Relaxed structures from a DFT study of NF3 adsorbed on bare Si0.5Ge0.5(100), with buckled dimers (p(2×2))

They can include metastable forms and reference structures, such as a clean host or a free molecule. Learned potentials proposed many of the starting structures, and made any amorphous part.

A slab (F3Ge28H16NSi28), relaxed in r2SCAN+rVV10 with the first 32 atoms held:
76
Lattice="11.0667 0 0 0 11.0667 0 0 0 27" pbc="T T F"
H 3.598 0.842 5.015
H 9.121 0.841 5.006
H 4.704 1.916 5.021
H 10.257 1.954 5.036
H 0.807 3.582 5.037
H 6.372 3.599 5.017
H 1.93 4.685 5.029
H 7.483 4.721 5.046
H 9.133 6.326 5.044
H 3.584 6.371 5
H 4.724 7.489 5.036
H 10.237 7.505 5.044
H 0.831 9.102 5.049
H 6.342 9.119 5.042
H 1.928 10.234 5.017
H 7.467 10.225 5.018
Ge 2.767 0 5.959
Ge 8.3 0 5.959
Si 0 2.767 5.959
Ge 5.533 2.767 5.959
Ge 2.767 5.533 5.959
Si 8.3 5.533 5.959
Si 0 8.3 5.959
Si 5.533 8.3 5.959
Si 1.383 1.383 7.343
Ge 6.917 1.383 7.343
Si 4.15 4.15 7.343
Ge 9.683 4.15 7.343
Si 1.383 6.917 7.343
Si 6.917 6.917 7.343
Ge 4.15 9.683 7.343
Ge 9.683 9.683 7.343
Si 2.71 2.826 8.672
Si 0.042 5.525 8.702
Ge 5.546 5.517 8.723
Ge 2.772 8.254 8.742
Si 8.242 8.322 8.685
Si 5.539 11.062 8.719
Ge 0.008 0.037 8.761
Ge 8.35 2.716 8.789
Ge 4.106 1.417 9.985
Ge 9.655 6.928 9.975
Si 1.429 9.698 10.04
Si 1.347 4.137 10.137
Si 6.968 4.153 10.057
Si 9.729 1.373 10.242
Ge 4.18 6.892 10.23
Ge 6.885 9.677 10.174
Ge 5.554 2.787 11.404
Si 8.298 5.547 11.357
Ge 0.013 8.338 11.372
Si 2.78 11.062 11.362
Si 0.038 2.756 11.582
Ge 2.723 5.479 11.623
Si 5.541 8.291 11.643
Ge 8.346 11.031 11.65
Si 1.481 1.318 12.844
Ge 9.58 4.165 12.874
Si 7.025 6.866 12.859
Si 4.037 9.697 12.856
Ge 6.96 1.49 13.014
Ge 4.058 3.977 13.048
Ge 1.403 7.071 12.963
Si 9.642 9.485 12.981
Si 4.839 0.659 13.646
Si 6.184 4.82 13.639
Si 0.642 10.339 13.6
Si 10.389 6.23 13.757
Ge 3.119 2.166 14.523
Ge 7.872 3.274 14.533
Ge 8.65 7.812 14.504
Ge 2.368 8.834 14.484
F 0.973 4.552 15.781
N 0.003 5.524 15.82
F 10.116 4.98 16.637
F 0.568 6.498 16.596

A slab (F3Ge28H16NSi28), relaxed in r2SCAN+rVV10 with the first 32 atoms held:
76
Lattice="11.0667 0 0 0 11.0667 0 0 0 27" pbc="T T F"
H 3.598 0.842 5.015
H 9.121 0.841 5.006
H 4.704 1.916 5.021
H 10.257 1.954 5.036
H 0.807 3.582 5.037
H 6.372 3.599 5.017
H 1.93 4.685 5.029
H 7.483 4.721 5.046
H 9.133 6.326 5.044
H 3.584 6.371 5
H 4.724 7.489 5.036
H 10.237 7.505 5.044
H 0.831 9.102 5.049
H 6.342 9.119 5.042
H 1.928 10.234 5.017
H 7.467 10.225 5.018
Ge 2.767 0 5.959
Ge 8.3 0 5.959
Si 0 2.767 5.959
Ge 5.533 2.767 5.959
Ge 2.767 5.533 5.959
Si 8.3 5.533 5.959
Si 0 8.3 5.959
Si 5.533 8.3 5.959
Si 1.383 1.383 7.343
Ge 6.917 1.383 7.343
Si 4.15 4.15 7.343
Ge 9.683 4.15 7.343
Si 1.383 6.917 7.343
Si 6.917 6.917 7.343
Ge 4.15 9.683 7.343
Ge 9.683 9.683 7.343
Si 2.71 2.827 8.672
Si 0.041 5.524 8.702
Ge 5.545 5.516 8.723
Ge 2.773 8.256 8.741
Si 8.242 8.325 8.687
Si 5.539 11.055 8.714
Ge 0.008 0.03 8.766
Ge 8.35 2.719 8.787
Ge 4.083 1.383 9.972
Ge 9.629 6.901 9.974
Si 6.941 4.126 10.057
Si 1.357 4.152 10.139
Si 1.408 9.667 10.052
Si 9.739 1.387 10.238
Ge 4.191 6.908 10.228
Ge 6.894 9.69 10.177
Ge 5.511 2.752 11.382
Si 8.26 5.536 11.357
Ge 11.041 8.305 11.386
Si 2.752 11.044 11.364
Ge 8.345 0.003 11.648
Si 0.043 2.779 11.579
Ge 2.738 5.503 11.622
Si 5.546 8.314 11.647
Si 1.507 1.369 12.848
Ge 9.612 4.215 12.871
Si 7.055 6.913 12.861
Si 4.064 9.748 12.853
Ge 6.988 1.549 13.021
Ge 4.118 3.992 12.987
Ge 1.458 7.088 13.017
Si 9.667 9.541 12.971
Si 4.867 0.721 13.633
Si 0.665 10.402 13.608
Si 6.193 4.913 13.748
Si 10.395 6.319 13.654
Ge 3.15 2.231 14.517
Ge 8.691 7.861 14.48
Ge 2.392 8.901 14.486
Ge 7.924 3.316 14.557
F 4.61 6.641 15.743
N 5.541 5.631 15.777
F 4.937 4.675 16.546
F 6.515 6.13 16.598

A slab (F3Ge28H16NSi28), relaxed in r2SCAN+rVV10 with the first 32 atoms held:
76
Lattice="11.0667 0 0 0 11.0667 0 0 0 27" pbc="T T F"
H 3.598 0.842 5.015
H 9.121 0.841 5.006
H 4.704 1.916 5.021
H 10.257 1.954 5.036
H 0.807 3.582 5.037
H 6.372 3.599 5.017
H 1.93 4.685 5.029
H 7.483 4.721 5.046
H 9.133 6.326 5.044
H 3.584 6.371 5
H 4.724 7.489 5.036
H 10.237 7.505 5.044
H 0.831 9.102 5.049
H 6.342 9.119 5.042
H 1.928 10.234 5.017
H 7.467 10.225 5.018
Ge 2.767 0 5.959
Ge 8.3 0 5.959
Si 0 2.767 5.959
Ge 5.533 2.767 5.959
Ge 2.767 5.533 5.959
Si 8.3 5.533 5.959
Si 0 8.3 5.959
Si 5.533 8.3 5.959
Si 1.383 1.383 7.343
Ge 6.917 1.383 7.343
Si 4.15 4.15 7.343
Ge 9.683 4.15 7.343
Si 1.383 6.917 7.343
Si 6.917 6.917 7.343
Ge 4.15 9.683 7.343
Ge 9.683 9.683 7.343
Si 2.71 2.825 8.671
Si 0.042 5.524 8.703
Ge 5.544 5.524 8.719
Ge 2.771 8.255 8.742
Si 8.241 8.324 8.687
Si 5.539 11.062 8.718
Ge 0.008 0.03 8.765
Ge 8.349 2.717 8.789
Ge 4.104 1.415 9.982
Si 6.961 4.158 10.047
Ge 9.648 6.922 9.975
Si 1.348 4.137 10.135
Si 1.428 9.689 10.051
Si 9.729 1.371 10.242
Ge 4.181 6.898 10.231
Ge 6.885 9.679 10.177
Ge 5.56 2.79 11.383
Si 8.288 5.548 11.358
Ge 11.062 8.326 11.387
Si 2.783 11.057 11.362
Si 0.043 2.752 11.578
Ge 2.732 5.474 11.617
Si 5.538 8.3 11.649
Ge 8.339 11.041 11.655
Si 1.488 1.316 12.844
Ge 9.594 4.163 12.875
Si 7.021 6.877 12.863
Si 4.028 9.708 12.857
Ge 6.939 1.522 12.978
Ge 4.071 3.967 13.031
Ge 1.427 7.047 12.997
Si 9.639 9.5 12.991
Si 6.187 4.828 13.637
Si 0.646 10.342 13.605
Si 4.859 0.635 13.745
Si 10.378 6.257 13.664
Ge 3.1 2.193 14.538
Ge 7.873 3.281 14.529
Ge 8.672 7.796 14.485
Ge 2.368 8.833 14.484
F 6.447 9.969 15.739
N 5.525 10.986 15.78
F 6.143 0.869 16.546
F 4.553 10.495 16.608

A slab (F3Ge28H16NSi28), relaxed in r2SCAN+rVV10 with the first 32 atoms held:
76
Lattice="11.0667 0 0 0 11.0667 0 0 0 27" pbc="T T F"
H 3.598 0.842 5.015
H 9.121 0.841 5.006
H 4.704 1.916 5.021
H 10.257 1.954 5.036
H 0.807 3.582 5.037
H 6.372 3.599 5.017
H 1.93 4.685 5.029
H 7.483 4.721 5.046
H 9.133 6.326 5.044
H 3.584 6.371 5
H 4.724 7.489 5.036
H 10.237 7.505 5.044
H 0.831 9.102 5.049
H 6.342 9.119 5.042
H 1.928 10.234 5.017
H 7.467 10.225 5.018
Ge 2.767 0 5.959
Ge 8.3 0 5.959
Si 0 2.767 5.959
Ge 5.533 2.767 5.959
Ge 2.767 5.533 5.959
Si 8.3 5.533 5.959
Si 0 8.3 5.959
Si 5.533 8.3 5.959
Si 1.383 1.383 7.343
Ge 6.917 1.383 7.343
Si 4.15 4.15 7.343
Ge 9.683 4.15 7.343
Si 1.383 6.917 7.343
Si 6.917 6.917 7.343
Ge 4.15 9.683 7.343
Ge 9.683 9.683 7.343
Si 2.71 2.828 8.673
Si 0.041 5.519 8.699
Ge 5.545 5.517 8.725
Ge 2.772 8.257 8.74
Si 8.242 8.325 8.687
Si 5.539 11.062 8.718
Ge 0.007 0.031 8.764
Ge 8.35 2.718 8.788
Ge 4.084 1.394 9.982
Ge 9.634 6.899 9.967
Si 1.406 9.669 10.048
Si 1.353 4.148 10.139
Si 6.947 4.13 10.06
Si 9.737 1.385 10.24
Ge 4.188 6.908 10.226
Ge 6.893 9.692 10.177
Ge 5.528 2.762 11.402
Si 8.267 5.536 11.36
Ge 11.032 8.303 11.37
Si 2.749 11.05 11.359
Si 0.044 2.77 11.583
Ge 2.727 5.508 11.618
Si 5.539 8.32 11.641
Ge 8.351 11.06 11.653
Si 1.512 1.352 12.844
Si 4.054 9.751 12.85
Ge 9.618 4.21 12.875
Si 7.037 6.916 12.861
Si 9.681 9.513 12.946
Ge 6.993 1.532 13.036
Ge 4.088 4.017 13.024
Ge 1.452 7.102 13.005
Si 4.861 0.72 13.636
Si 6.2 4.881 13.646
Si 10.395 6.319 13.651
Si 0.64 10.42 13.709
Ge 3.143 2.228 14.515
Ge 7.895 3.343 14.533
Ge 8.684 7.851 14.479
Ge 2.414 8.874 14.512
F 10.053 1.026 15.715
N 11.025 0.055 15.756
F 10.461 10.146 16.53
F 0.908 0.6 16.576

A slab (F3Ge28H16NSi28), relaxed in r2SCAN+rVV10 with the first 32 atoms held:
76
Lattice="11.0667 0 0 0 11.0667 0 0 0 27" pbc="T T F"
H 3.598 0.842 5.015
H 9.121 0.841 5.006
H 4.704 1.916 5.021
H 10.257 1.954 5.036
H 0.807 3.582 5.037
H 6.372 3.599 5.017
H 1.93 4.685 5.029
H 7.483 4.721 5.046
H 9.133 6.326 5.044
H 3.584 6.371 5
H 4.724 7.489 5.036
H 10.237 7.505 5.044
H 0.831 9.102 5.049
H 6.342 9.119 5.042
H 1.928 10.234 5.017
H 7.467 10.225 5.018
Ge 2.767 0 5.959
Ge 8.3 0 5.959
Si 0 2.767 5.959
Ge 5.533 2.767 5.959
Ge 2.767 5.533 5.959
Si 8.3 5.533 5.959
Si 0 8.3 5.959
Si 5.533 8.3 5.959
Si 1.383 1.383 7.343
Ge 6.917 1.383 7.343
Si 4.15 4.15 7.343
Ge 9.683 4.15 7.343
Si 1.383 6.917 7.343
Si 6.917 6.917 7.343
Ge 4.15 9.683 7.343
Ge 9.683 9.683 7.343
Si 2.716 2.819 8.668
Si 0.037 5.529 8.709
Ge 5.547 5.516 8.725
Ge 2.766 8.267 8.736
Si 8.24 8.325 8.691
Si 5.55 11.049 8.713
Ge 0.014 0.028 8.761
Ge 8.33 2.731 8.789
Ge 4.117 1.401 9.965
Ge 9.633 6.92 9.991
Si 1.361 4.138 10.129
Si 6.933 4.139 10.089
Si 1.423 9.686 10.063
Si 9.717 1.373 10.207
Ge 4.19 6.921 10.206
Ge 6.896 9.682 10.191
Si 2.824 11.042 11.344
Ge 5.554 2.714 11.412
Si 8.271 5.541 11.385
Ge 0.002 8.316 11.407
Si 0.003 2.775 11.538
Ge 2.729 5.522 11.584
Ge 8.358 0.002 11.651
Si 5.529 8.303 11.656
Si 1.365 1.218 12.725
Ge 4.193 4.12 12.944
Ge 9.598 4.174 12.893
Si 7.042 6.92 12.898
Si 4.029 9.719 12.867
Ge 6.942 1.486 13.004
Ge 1.432 7.042 13.023
Si 9.627 9.504 12.995
Si 0.644 10.247 13.644
Si 6.315 4.86 13.697
Si 10.379 6.268 13.671
Si 5.327 0.144 14.142
Ge 2.953 2.364 14.109
Ge 8.68 7.829 14.518
Ge 2.416 8.804 14.513
Ge 7.921 3.229 14.553
N 4.168 1.202 14.942
F 6.077 10.39 15.295
F 2.11 3.098 15.45
F 5.001 2.129 15.735
